Relaxed structures: amorphous SiO2/HfO2 with an oxide layer of 75% Mo and 25% Ac

Each slab has the added oxide between SiO2 below and HfO2 above. Learned potentials melted, quenched and relaxed it. DFT then relaxed only its middle, for up to 12 steps.

A slab (Ac2Hf24Mo6O117Si24), relaxed in r2SCAN:
173
Lattice="10.5 0 0 0 10.5 0 0 0 30" pbc="T T F"
O 7.251 0.693 5.098
O 0.292 7.362 5.128
O 4.544 0.043 5.181
O 9.718 9.804 5.213
O 3.735 7.748 5.323
O 1.915 9.595 5.253
O 0.119 4.393 5.546
O 5.562 2.706 5.571
Si 5.759 1.071 5.735
Si 0.486 8.895 5.698
Si 3.477 9.357 5.703
Si 8.717 0.44 5.829
O 9.642 1.796 5.828
O 4.323 5.068 5.828
Si 0.344 5.976 6.025
Si 3.5 6.407 6.285
Si 5.507 4.121 6.443
Si 10.071 3.192 6.54
O 1.92 6.02 6.502
O 6.832 5.11 6.575
O 9.479 6.137 6.954
O 5.866 0.78 7.331
O 8.721 3.647 7.305
O 0.529 8.757 7.332
O 3.595 9.379 7.332
O 8.28 10.356 7.301
Si 8.234 5.179 7.442
O 4.152 6.838 7.712
O 6.113 8.684 7.717
O 0.654 3.058 7.756
O 5.189 3.599 7.951
Si 6.819 10.139 7.984
Si 4.563 8.34 8.136
O 0.574 0.648 8.328
Si 0.458 9.596 8.704
Si 0.555 2.122 9.052
O 8.176 5.165 9.074
O 7.085 2.762 9.362
Si 5.471 2.986 9.389
O 1.771 9.105 9.463
O 9.712 9.135 9.644
O 6.933 10.493 9.588
O 4.481 1.733 9.726
O 9.698 2.709 9.741
Si 8.365 3.676 9.801
O 4.584 8.394 9.782
O 1.836 2.133 10.04
O 5.065 4.121 10.457
Si 3.201 1.53 10.72
Si 2.035 9.224 11.04
Si 7.27 0.478 11.123
Si 9.638 9.421 11.25
O 3.032 10.488 11.162
Si 4.3 7.813 11.297
O 8.878 0.341 11.372
O 8.255 4.061 11.368
O 2.675 7.792 11.432
O 5.128 6.443 11.497
O 6.776 1.914 11.721
O 0.652 9.537 11.821
Si 5.008 4.879 11.852
O 3.51 2.272 12.106
O 8.88 8.247 12.082
O 6.629 9.927 12.124
Si 7.396 3.226 12.488
O 3.666 4.739 12.736
O 4.59 8.647 12.654
O 6.167 4.3 12.854
Si 2.921 3.348 13.146
O 1.366 3.492 13.171
Si 5.907 9.251 13.373
O 8.308 2.905 13.721
O 10.456 6.678 13.683
Mo 8.917 7.473 13.809
O 6.779 7.979 13.886
O 8.129 5.934 14.338
Ac 10.084 4.176 14.454
O 5.506 10.228 14.596
O 3.493 2.86 14.653
O 3.168 6.063 15.188
O 9.14 8.578 15.156
Ac 5.858 6.135 15.311
O 1.558 8.469 15.321
O 1.113 2.683 15.984
O 6.854 3.869 16.052
Mo 2.681 7.477 16.111
Mo 2.804 2.587 16.339
O 4.313 8.243 16.305
O 6.891 8.629 16.559
Hf 5.264 10.123 16.559
O 9.031 2.188 16.774
O 3.508 0.934 16.916
O 9.255 4.984 16.915
Mo 8.1 3.597 17.25
O 3.309 3.988 17.165
Mo 8.582 8.822 17.206
O 9.64 10.236 17.265
O 6.609 0.69 17.381
O 9.514 7.393 17.58
O 6.699 6.04 17.706
O 2.125 6.984 17.762
Hf 10.264 1.317 18.548
O 1.663 2.213 18.589
O 9.673 3.489 18.831
O 4.699 9.818 18.828
O 7.237 3.698 18.873
Hf 9.986 5.6 18.905
O 4.819 7.097 19.043
O 7.929 9.054 18.957
O 4.831 1.854 19.128
O 1.35 4.923 19.1
O 1.215 10.233 19.061
O 4.792 4.703 19.15
Hf 3.062 0.803 19.282
Hf 3.091 5.904 19.333
Hf 6.497 0.663 19.412
O 8.428 1.234 19.389
Mo 6.311 5.909 19.422
O 8.212 6.172 19.739
O 10.378 7.328 20.088
Hf 1.295 3.361 20.5
O 2.814 7.492 20.5
Hf 4.715 8.595 20.492
Hf 1.181 8.835 20.527
O 10.375 1.934 20.641
Hf 8.497 2.97 20.576
Hf 4.856 3.225 20.6
Hf 8.471 8.119 20.648
O 6.443 7.357 20.731
O 2.988 2.166 20.787
O 6.588 2.13 20.905
O 3.063 9.966 20.947
O 9.995 4.582 21.003
O 3.038 4.697 21.014
O 6.423 4.723 21.018
O 6.348 9.87 20.994
O 9.886 9.615 21.07
O 1.249 3.472 22.663
O 4.748 3.47 22.661
O 8.246 3.473 22.664
O 1.25 8.723 22.66
O 4.747 8.72 22.662
O 8.246 8.722 22.659
O 1.249 0.749 22.856
O 4.748 0.746 22.857
O 8.247 0.749 22.855
O 1.247 5.998 22.855
O 4.748 5.995 22.856
O 8.247 5.997 22.856
Hf 2.996 4.881 23.145
Hf 6.496 4.881 23.147
Hf 9.997 4.883 23.147
Hf 2.997 10.132 23.147
Hf 6.497 10.132 23.147
Hf 9.998 10.135 23.143
Hf 1.249 2.218 24.247
Hf 4.748 2.217 24.245
Hf 8.248 2.217 24.247
Hf 1.249 7.468 24.243
Hf 4.748 7.465 24.245
Hf 8.248 7.468 24.243
O 2.998 3.509 24.618
O 6.495 3.508 24.619
O 9.997 3.511 24.62
O 2.997 8.758 24.619
O 6.498 8.759 24.618
O 9.997 8.761 24.613
O 2.998 1.068 24.674
O 6.498 1.068 24.673
O 9.998 1.07 24.671
O 2.997 6.317 24.67
O 6.498 6.318 24.672
O 9.998 6.321 24.671

A slab (Ac2Hf24Mo6O117Si24), relaxed in r2SCAN:
173
Lattice="10.5 0 0 0 10.5 0 0 0 31" pbc="T T F"
O 6.674 5.241 5.442
O 9.338 4.465 5.582
O 5.724 2.921 5.686
O 8.583 6.984 5.671
O 5.652 0.36 5.815
O 3.814 4.537 5.897
O 0.122 8.522 5.913
O 7.84 9.416 5.91
O 0.932 2.723 5.958
Si 5.435 4.437 6.14
Si 8.158 5.497 6.071
O 5.369 8.294 6.062
O 1.144 0.239 6.156
O 3.397 1.702 6.249
O 3.029 6.829 6.278
Si 9.041 8.372 6.327
Si 5.002 1.686 6.432
Si 0.051 3.935 6.536
Si 6.322 9.556 6.476
Si 1.845 1.586 6.659
O 1.177 5.092 6.758
O 2.973 9.179 6.803
Si 1.333 9.261 6.76
Si 2.759 5.348 6.859
Si 4.019 7.942 6.894
O 5.596 4.886 7.703
O 8.157 5.403 7.699
O 9.838 3.473 7.931
O 8.956 8.503 7.949
O 5.412 1.902 7.977
O 6.14 9.698 8.094
O 1.737 1.59 8.278
O 4.577 7.365 8.33
O 0.969 8.95 8.317
O 3.217 5.222 8.442
Si 8.679 4.283 8.749
Si 4.744 5.787 8.756
O 9.903 0.354 9.011
Si 9.995 9.21 8.962
O 7.448 3.324 9.207
Si 6.17 2.356 9.357
Si 0.705 1.163 9.48
O 4.131 0.091 9.633
Si 5.704 10.157 9.561
O 6.623 0.928 9.989
O 9.518 4.698 10.105
O 5.341 5.777 10.211
O 1.562 0.084 10.35
O 0.058 2.307 10.391
O 5.185 3.065 10.445
O 9.91 8.688 10.457
O 5.874 9.015 10.701
Si 3.068 0.224 10.855
Si 10.337 3.713 11.149
O 3.075 1.687 11.523
O 7.457 6.617 11.568
O 1.351 3.961 11.697
Si 5.948 6.095 11.666
O 3.561 9.564 11.927
Si 5.13 3.371 12.042
Si 10.145 8.541 12.06
Si 5.004 8.806 12.05
O 10.111 6.866 12.255
O 9.328 3.618 12.446
O 6.02 4.67 12.42
O 4.992 7.224 12.365
Si 2.333 2.862 12.459
O 3.712 3.713 12.709
Si 8.539 7.014 12.71
O 5.872 2.078 12.775
O 8.623 8.643 12.777
O 0.733 9.39 12.802
O 5.746 9.578 13.303
O 1.653 2.119 13.665
Mo 5.806 0.757 14.044
O 8.255 6.06 13.992
Mo 8.951 4.31 14.157
Ac 1.562 10.486 14.725
O 7.786 3.364 14.946
O 4.425 1.037 15.025
O 7.11 0.868 15.138
O 10.324 4.305 15.116
O 8.128 8.754 15.598
O 3.431 8.995 15.654
O 0.222 9.142 16.367
O 0.775 1.326 16.76
O 6.126 5.907 16.775
Mo 9.078 8.943 16.978
O 5.87 9.357 16.996
O 2.26 3.58 17.152
Mo 4.184 8.994 17.225
Ac 6.281 1.422 17.6
Mo 1.091 2.615 17.879
O 8.939 7.434 17.947
O 8.512 10.478 17.892
O 3.678 0.093 17.962
O 4.844 3.703 18.049
O 7.506 3.699 17.981
O 3.797 7.417 17.981
O 10.17 3.667 18.053
Mo 6.184 4.946 18.147
O 2.192 2.11 19.447
O 7.318 5.773 19.485
O 7.52 1.749 19.674
O 4.918 5.469 19.742
O 4.811 1.819 19.844
O 10.083 1.829 19.762
Hf 8.901 3.585 19.767
O 2.388 5.409 19.778
O 2.341 8.92 19.825
O 4.839 8.998 19.835
O 10.091 8.968 19.831
O 7.558 8.932 19.859
Hf 3.583 3.734 20.016
O 9.879 5.427 19.966
Hf 8.805 7.258 20.039
Hf 3.544 0.111 20.11
Hf 8.761 0.096 20.102
Hf 3.468 7.206 20.075
O 7.303 3.745 21.19
Hf 6.211 1.921 21.326
Hf 0.878 1.957 21.346
Hf 0.913 5.416 21.302
Hf 0.924 8.935 21.324
Hf 6.197 8.929 21.343
Hf 6.229 5.498 21.355
O 2.057 0.292 21.466
O 2.082 3.624 21.483
O 7.313 0.198 21.614
O 7.355 7.149 21.604
O 2.029 7.153 21.551
O 10.007 3.59 21.705
O 4.775 3.709 21.704
O 4.769 7.159 21.725
O 4.777 0.164 21.791
O 10.029 0.19 21.787
O 10.048 7.242 21.763
O 0.671 1.93 23.437
O 5.92 1.922 23.433
O 0.665 5.439 23.434
O 5.914 5.425 23.428
O 0.673 8.944 23.445
O 5.921 8.92 23.436
O 3.39 1.928 23.63
O 8.64 1.929 23.633
O 3.384 5.428 23.621
O 8.637 5.434 23.628
O 3.391 8.931 23.633
O 8.643 8.933 23.64
Hf 4.506 0.179 23.916
Hf 9.759 0.183 23.928
Hf 4.501 3.679 23.91
Hf 9.75 3.683 23.914
Hf 4.505 7.177 23.911
Hf 9.755 7.183 23.924
Hf 1.917 1.932 25.022
Hf 7.166 1.926 25.021
Hf 1.917 5.432 25.017
Hf 7.162 5.427 25.016
Hf 1.922 8.933 25.028
Hf 7.168 8.926 25.024
O 0.622 0.191 25.409
O 3.066 0.183 25.445
O 5.871 0.175 25.394
O 0.616 3.69 25.388
O 3.06 3.682 25.44
O 5.865 3.678 25.387
O 8.307 3.679 25.439
O 0.624 7.187 25.398
O 3.067 7.178 25.439
O 5.869 7.171 25.39
O 8.312 7.176 25.449
O 8.312 0.18 25.451

A slab (Ac2Hf24Mo6O117Si24), relaxed in r2SCAN:
173
Lattice="10.5 0 0 0 10.5 0 0 0 31" pbc="T T F"
O 9.456 5.36 5.447
O 4.896 7.964 5.443
O 6.75 5.894 5.469
O 4.37 0.25 5.744
O 0.571 7.324 5.744
O 1.628 4.806 5.83
O 2.514 9.02 5.845
O 4.18 5.397 5.901
Si 5.356 6.507 6.062
O 6.089 2.103 6.21
O 3.513 2.834 6.189
Si 0.357 5.767 6.183
Si 4.083 9.208 6.168
O 0.042 10.028 6.198
Si 8.049 5.33 6.274
Si 1.043 8.726 6.404
Si 3.06 4.377 6.502
Si 4.574 1.642 6.562
O 7.927 3.803 6.782
O 8.487 1.21 6.979
Si 7.349 2.369 7.191
Si 9.803 0.37 7.402
O 8.207 6.273 7.595
O 5.62 6.753 7.645
O 4.476 9.098 7.748
O 0.142 5.611 7.804
O 1.114 8.47 7.996
O 0.369 1.413 8.106
O 2.906 4.525 8.125
O 4.504 1.344 8.166
O 9.441 9.755 8.53
Si 4.758 7.742 8.582
O 6.78 2.412 8.727
Si 9.351 6.058 8.709
O 3.315 7.041 8.749
Si 0.017 8.71 9.154
Si 5.57 1.518 9.356
Si 3.109 5.538 9.357
O 9.659 7.413 9.492
Si 0.321 2.062 9.608
O 1.831 2.758 9.604
O 6.191 0.171 9.946
O 9.322 2.631 9.856
O 9.103 5.091 9.954
O 5.484 8.132 9.962
O 4.462 5.094 10.161
O 1.857 5.563 10.39
O 4.894 2.507 10.455
O 0.699 9.196 10.502
O 6.909 4.119 10.645
Si 8.491 3.8 10.675
O 3.228 0.593 10.848
Si 2.332 1.923 10.915
Si 5.348 3.987 10.938
Si 6.11 9.333 10.892
O 0.727 1.377 11.109
O 7.482 8.891 11.561
Si 1.484 5.722 11.961
Si 1.135 8.699 11.98
O 2.733 8.772 12.048
O 2.631 2.933 12.139
O 5.095 9.737 12.101
O 0.737 7.135 12.199
Si 3.554 10.172 12.21
O 8.748 3.557 12.256
O 5.004 4.053 12.527
O 0.447 4.625 12.516
O 2.835 5.481 12.83
Si 3.475 4.007 13.059
O 0.286 9.495 13.085
Si 9.519 4.55 13.317
O 2.971 0.475 13.445
Ac 8.601 8.318 13.487
O 8.807 5.933 13.623
Ac 0.827 1.355 13.87
O 8.994 0.454 14.483
O 3.261 3.478 14.547
O 6.297 0.014 14.584
O 9.813 3.676 14.675
Mo 7.504 0.964 15.306
O 7.355 2.76 15.327
O 1.772 1.936 16.045
O 7.855 7.878 16.06
O 1.568 7.544 16.17
O 4.661 1.561 16.332
Mo 3.486 2.774 16.329
Hf 8.828 3.893 16.454
O 4.484 4.266 16.766
O 7.818 0.558 17.035
O 9.632 5.679 16.998
O 1.081 10.177 16.998
O 7.169 5.352 17.092
O 9.976 2.611 17.436
Mo 8.247 6.839 17.386
Mo 1.063 8.461 17.488
O 9.887 8.072 17.811
O 4.074 9.39 17.813
Hf 1.166 1.598 18.035
O 7.602 3.038 17.993
O 2.8 2.79 18.055
Hf 5.787 4.054 18.225
Mo 8.401 1.434 18.718
O 9.972 0.611 18.978
O 7.735 7.447 18.993
O 1.974 7.993 19.087
O 2.211 0.154 19.337
O 5.277 2.519 19.378
Mo 3.615 9.386 19.429
O 7.403 0.222 19.5
O 5.315 5.423 19.462
O 1.231 2.28 20.159
O 4.515 7.938 20.188
O 1.433 5.454 20.302
O 8.501 2.325 20.36
O 8.42 5.428 20.551
O 4.714 10.405 20.567
O 9.434 9.047 20.772
Hf 8.321 7.391 21.043
Hf 1.493 7.238 21.125
Hf 4.972 2.157 21.235
Hf 1.474 0.459 21.306
O 2.384 9.115 21.344
Hf 8.381 0.134 21.406
Hf 1.508 3.845 21.352
Hf 4.899 5.357 21.356
O 3.605 3.793 21.465
O 6.232 3.818 21.689
Hf 8.353 3.913 21.685
O 7.045 9.054 21.669
Hf 5.165 8.794 21.875
O 10.149 0.925 22.027
O 6.648 1.228 22.032
O 3.094 1.344 22.006
O 3.243 6.598 22.013
O 6.371 6.758 21.977
O 10.183 6.906 21.972
O 10.226 3.707 22.154
O 1.393 5.158 23.606
O 4.899 5.159 23.608
O 8.393 5.155 23.61
O 1.392 10.408 23.606
O 4.902 10.408 23.607
O 8.393 10.406 23.61
O 1.392 2.431 23.799
O 4.895 2.433 23.8
O 8.392 2.431 23.806
O 1.394 7.682 23.798
O 4.897 7.683 23.802
O 8.395 7.681 23.804
Hf 3.144 1.319 24.09
Hf 6.643 1.315 24.095
Hf 10.142 1.316 24.093
Hf 3.145 6.569 24.09
Hf 6.645 6.566 24.094
Hf 10.143 6.567 24.092
Hf 1.394 3.902 25.188
Hf 4.894 3.902 25.19
Hf 8.393 3.902 25.193
Hf 1.396 9.152 25.188
Hf 4.898 9.152 25.191
Hf 8.396 9.151 25.193
O 3.142 2.754 25.614
O 6.641 2.752 25.62
O 10.145 2.754 25.617
O 3.143 5.195 25.56
O 6.643 5.192 25.567
O 10.142 5.194 25.564
O 3.145 8.005 25.615
O 6.646 8.001 25.619
O 10.147 8.004 25.616
O 3.146 10.445 25.558
O 6.645 10.442 25.569
O 10.144 10.444 25.565

A slab (Ac2Hf24Mo6O117Si24), relaxed in r2SCAN:
173
Lattice="10.5 0 0 0 10.5 0 0 0 31" pbc="T T F"
O 3.771 7.743 5.457
O 9.585 5.311 5.561
O 9.933 0.17 5.736
O 9.465 2.635 5.684
O 1.26 6.575 5.735
O 5.697 9.625 5.738
O 1.648 9.165 5.835
O 7.476 1.032 6.098
O 9.752 8.157 6.114
O 6.062 6.858 6.229
Si 2.315 7.725 6.154
Si 5.131 8.196 6.245
Si 10.224 6.617 6.299
O 4.958 1.707 6.435
Si 9.016 1.282 6.452
Si 9.757 3.975 6.489
Si 0.182 9.459 6.451
Si 6.038 0.501 6.561
O 5.662 4.224 6.803
O 0.708 3.971 7.206
Si 4.71 3.021 7.373
O 3.136 3.356 7.401
Si 5.891 5.716 7.403
O 8.655 4.036 7.678
O 2.402 7.455 7.764
O 4.741 8.423 7.815
O 9.818 6.382 7.871
O 0.458 9.829 8.027
O 6.136 0.165 8.121
O 9.345 1.273 8.072
Si 1.774 3.389 8.271
O 4.539 5.926 8.294
O 7.151 5.95 8.392
Si 8.667 5.42 8.512
Si 3.788 7.325 8.571
O 1.317 1.88 8.702
Si 0.189 0.711 8.861
O 5.104 2.772 8.917
O 1.472 4.377 9.612
Si 5.793 10.498 9.67
O 9.32 4.94 9.933
O 4.267 10.059 10.011
O 3.59 7.376 10.134
O 0.114 0.331 10.422
Si 5.537 2.895 10.44
O 6.119 1.378 10.558
O 6.748 9.594 10.603
Si 0.242 4.683 10.715
O 6.693 3.934 10.87
O 4.189 3.243 11.252
O 5.851 6.367 11.359
Si 4.332 6.919 11.5
O 2.288 9.649 11.568
Si 3.896 9.731 11.597
Si 0.959 0.033 11.787
O 0.374 3.464 11.79
O 0.11 5.932 11.81
Si 6.574 5.075 12.048
O 3.433 5.732 12.127
Mo 6.816 0.106 12.324
O 7.932 1.354 12.277
O 4.367 8.317 12.289
O 4.843 0.265 12.429
O 1.598 1.345 12.435
Si 3.93 4.233 12.531
O 8.025 5.48 12.6
O 7.888 9.129 12.673
O 10.467 9.763 12.79
Si 1.279 2.812 13
Si 9.531 5.942 13.047
O 5.46 4.473 13.12
O 2.69 3.581 13.308
Si 9.262 9.027 13.536
O 9.533 7.43 13.701
O 6.631 0.24 14.23
O 9.96 5.028 14.314
O 0.513 2.635 14.393
O 8.249 2.88 14.723
O 8.962 9.519 15.031
Mo 9.629 3.526 15.404
O 7.615 6.392 15.889
Mo 7.066 0.075 16.008
O 0.562 7.629 16.299
Hf 9.054 7.86 16.406
O 2.263 4.227 16.506
O 5.539 0.464 16.747
O 8.21 1.129 16.748
O 7.131 8.904 16.732
O 9.028 4.37 16.842
O 2.3 9.674 16.86
O 0.127 2.552 16.988
O 6.439 4.055 16.96
Mo 7.279 5.441 17.411
Mo 1.233 8.62 17.707
Ac 4.687 8.739 17.726
Mo 1.61 3.314 17.765
O 9.855 9.183 17.774
O 2.687 1.936 18.028
O 5.945 6.562 18.045
O 9.007 6.621 17.976
O 2.528 7.378 18.132
Ac 9.39 0.851 19.012
O 1.372 4.63 19.102
O 1.29 9.875 19.327
O 7.577 5.064 19.441
O 7.271 10.158 19.608
O 4.291 10.27 19.641
O 7.487 2.324 19.749
O 0.845 2.175 19.789
O 4.218 5.124 19.839
O 0.625 7.369 19.794
O 4.298 7.636 19.893
O 4.269 2.288 19.996
Hf 2.541 6.271 20.041
Hf 9.281 6.46 19.984
O 7.604 7.558 20.044
Hf 2.579 1.052 20.053
Hf 5.94 1.062 20.245
Hf 5.929 6.286 20.212
O 9.594 4.778 21.016
O 9.539 9.99 21.114
Hf 0.703 3.512 21.32
Hf 7.776 3.582 21.251
Hf 0.719 8.887 21.282
Hf 7.703 9.063 21.343
Hf 4.204 3.74 21.367
Hf 4.21 8.992 21.416
O 2.33 4.827 21.502
O 2.444 10.109 21.548
O 6.061 4.799 21.558
O 2.47 7.541 21.717
O 5.908 10.156 21.734
O 2.468 2.29 21.779
O 9.446 2.402 21.813
O 5.881 7.584 21.846
O 9.484 7.555 21.794
O 6.021 2.328 21.85
O 4.211 3.474 23.449
O 0.705 3.475 23.455
O 7.709 3.475 23.452
O 0.71 8.726 23.465
O 4.212 8.727 23.465
O 7.713 8.729 23.467
O 4.211 6.2 23.648
O 0.709 0.948 23.653
O 4.21 0.947 23.652
O 7.71 0.948 23.66
O 0.711 6.2 23.653
O 7.71 6.203 23.654
Hf 2.46 2.064 23.935
Hf 5.959 2.063 23.937
Hf 9.459 2.066 23.941
Hf 2.461 7.317 23.946
Hf 5.96 7.318 23.945
Hf 9.461 7.318 23.947
Hf 0.709 4.729 25.039
Hf 4.21 4.727 25.034
Hf 7.708 4.727 25.037
Hf 0.71 9.982 25.048
Hf 4.209 9.982 25.049
Hf 7.71 9.98 25.052
O 2.461 3.436 25.405
O 5.958 3.433 25.406
O 9.456 3.435 25.412
O 2.46 8.688 25.419
O 5.961 8.685 25.421
O 9.463 8.688 25.422
O 2.459 0.631 25.47
O 5.956 0.629 25.473
O 9.461 0.631 25.474
O 2.461 5.876 25.467
O 5.957 5.875 25.466
O 9.459 5.876 25.467

A slab (Ac2Hf24Mo6O117Si24), relaxed in r2SCAN:
173
Lattice="10.5 0 0 0 10.5 0 0 0 31" pbc="T T F"
O 0.125 0.099 5.466
O 0.422 7.996 5.523
O 2.744 9.601 5.673
O 8.546 9.056 5.769
O 8.246 1.367 5.89
Si 1.164 9.407 5.931
O 8.871 6.288 6.033
O 7.656 3.997 6.074
Si 9.131 0.048 6.172
Si 9.46 7.758 6.253
O 4.395 0.877 6.622
O 6.388 6.367 6.609
O 4.925 8.612 6.687
Si 7.702 5.45 6.809
Si 7.792 2.586 6.88
Si 3.871 9.848 6.857
O 3.899 6.18 7.33
O 3.931 3.467 7.434
Si 5.206 7.167 7.37
O 6.352 2.299 7.533
O 1.158 9.436 7.543
Si 4.771 2.083 7.665
O 9.299 10.493 7.802
O 9.624 7.905 7.889
O 8.867 2.793 8.091
Si 3.706 4.853 8.265
Si 10.282 9.322 8.349
O 7.91 5.144 8.414
O 3.472 9.816 8.445
O 5.641 7.363 8.935
O 2.251 5.004 8.964
O 4.45 1.598 9.179
Si 8.786 3.986 9.202
O 10.313 4.378 9.281
O 4.802 4.721 9.446
Si 4.186 0.1 9.707
O 0.076 9.187 9.92
O 5.633 9.851 9.934
Si 1.056 5.03 10.006
Si 5.884 8.277 10.277
O 0.513 6.489 10.42
O 8.225 3.572 10.644
Si 0.696 8.024 10.865
O 2.307 8.169 10.915
Si 4.823 4.911 11.039
O 7.294 7.894 11.034
O 3.333 0.29 11.087
O 1.485 4.056 11.214
O 6.168 5.658 11.431
O 3.537 5.801 11.487
O 4.797 8.049 11.465
O 4.899 3.496 11.804
Si 3.39 7.379 11.817
Si 7.237 6.643 12.111
Si 8.547 4.041 12.171
O 8.57 5.679 12.2
O 0.004 8.267 12.284
Si 2.965 0.821 12.583
O 1.645 1.803 12.601
Si 1.091 3.346 12.591
O 9.951 3.406 12.702
O 7.313 3.433 13.046
O 4.171 1.653 13.259
O 2.937 7.51 13.352
Mo 5.566 2.864 13.475
O 6.766 7.011 13.615
O 2.809 10.1 13.625
O 1.781 4.19 13.803
Si 10.333 7.886 13.837
O 0.257 6.335 14.064
O 8.852 8.217 14.301
Si 2.547 8.689 14.398
O 6.309 1.447 14.563
O 5.035 3.997 14.566
O 0.909 8.818 14.655
Si 1.1 5.221 14.874
O 8.234 5.375 15.304
Mo 7.663 6.998 15.34
O 0.035 4.162 15.561
O 8.492 0.252 15.831
O 3.181 8.312 15.802
O 7.637 2.998 15.998
O 1.977 5.88 16.02
Mo 7.017 1.031 16.233
O 6.271 7.002 16.379
O 3.005 0.29 16.642
Ac 0.527 0.381 16.748
Mo 9.119 3.778 16.651
O 8.796 7.599 16.748
O 5.809 10.168 16.712
O 4.847 2.034 17.043
O 4.132 4.772 17.331
Hf 2.408 7.283 17.422
O 9.816 2.418 17.47
O 0.976 8.685 17.516
O 2.17 2.599 17.698
Mo 4.242 10.422 17.799
O 7.312 1.489 17.939
O 8.786 4.933 17.899
Mo 3.85 3.19 17.953
O 3.792 8.817 18.215
Hf 9.83 7.862 18.404
O 0.744 6.341 18.494
Ac 6.498 5.527 18.736
O 8.787 9.591 19.001
O 0.611 0.427 19.231
O 3.432 0.876 19.286
O 5.339 3.309 19.279
O 3.16 6.66 19.369
O 5.691 10.483 19.429
O 8.261 7.103 19.605
O 5.677 7.578 19.556
O 0.508 3.676 19.725
O 3.004 3.697 19.766
Hf 6.793 1.831 19.876
Hf 1.577 1.975 19.995
Hf 1.689 5.355 20.004
O 8.033 3.34 20.097
Hf 7.005 8.969 20.089
O 0.067 8.36 20.467
Hf 9.779 10.315 20.73
O 7.929 0.6 20.895
O 5.41 5.401 21.05
Hf 4.311 7.247 21.082
Hf 4.269 0.073 21.225
Hf 9.595 3.734 21.21
O 10.447 1.773 21.315
Hf 4.417 3.733 21.267
Hf 9.331 6.988 21.348
O 5.441 1.887 21.435
O 0.241 5.529 21.357
O 2.805 1.742 21.649
O 3.044 8.907 21.558
O 5.562 8.999 21.57
O 2.94 5.373 21.7
O 8.272 8.741 21.707
O 8.249 5.299 21.767
O 4.103 0.074 23.332
O 9.356 0.075 23.344
O 4.104 3.581 23.337
O 9.355 3.578 23.345
O 4.103 7.074 23.334
O 9.356 7.072 23.344
O 1.576 0.074 23.53
O 6.828 0.075 23.534
O 1.574 3.578 23.525
O 6.829 3.576 23.535
O 1.573 7.071 23.531
O 6.827 7.076 23.537
Hf 2.693 1.827 23.812
Hf 7.946 1.825 23.825
Hf 2.694 5.325 23.817
Hf 7.945 5.327 23.828
Hf 2.691 8.823 23.814
Hf 7.943 8.826 23.826
Hf 0.111 0.073 24.925
Hf 5.354 0.074 24.919
Hf 0.111 3.574 24.926
Hf 5.357 3.575 24.922
Hf 0.109 7.072 24.929
Hf 5.353 7.075 24.923
O 1.258 1.827 25.341
O 4.061 1.826 25.286
O 6.502 1.825 25.346
O 9.315 1.825 25.299
O 1.258 5.32 25.349
O 4.059 5.334 25.296
O 9.313 5.331 25.305
O 1.259 8.822 25.347
O 4.06 8.826 25.287
O 9.316 8.827 25.298
O 6.501 5.324 25.35
O 6.502 8.826 25.35
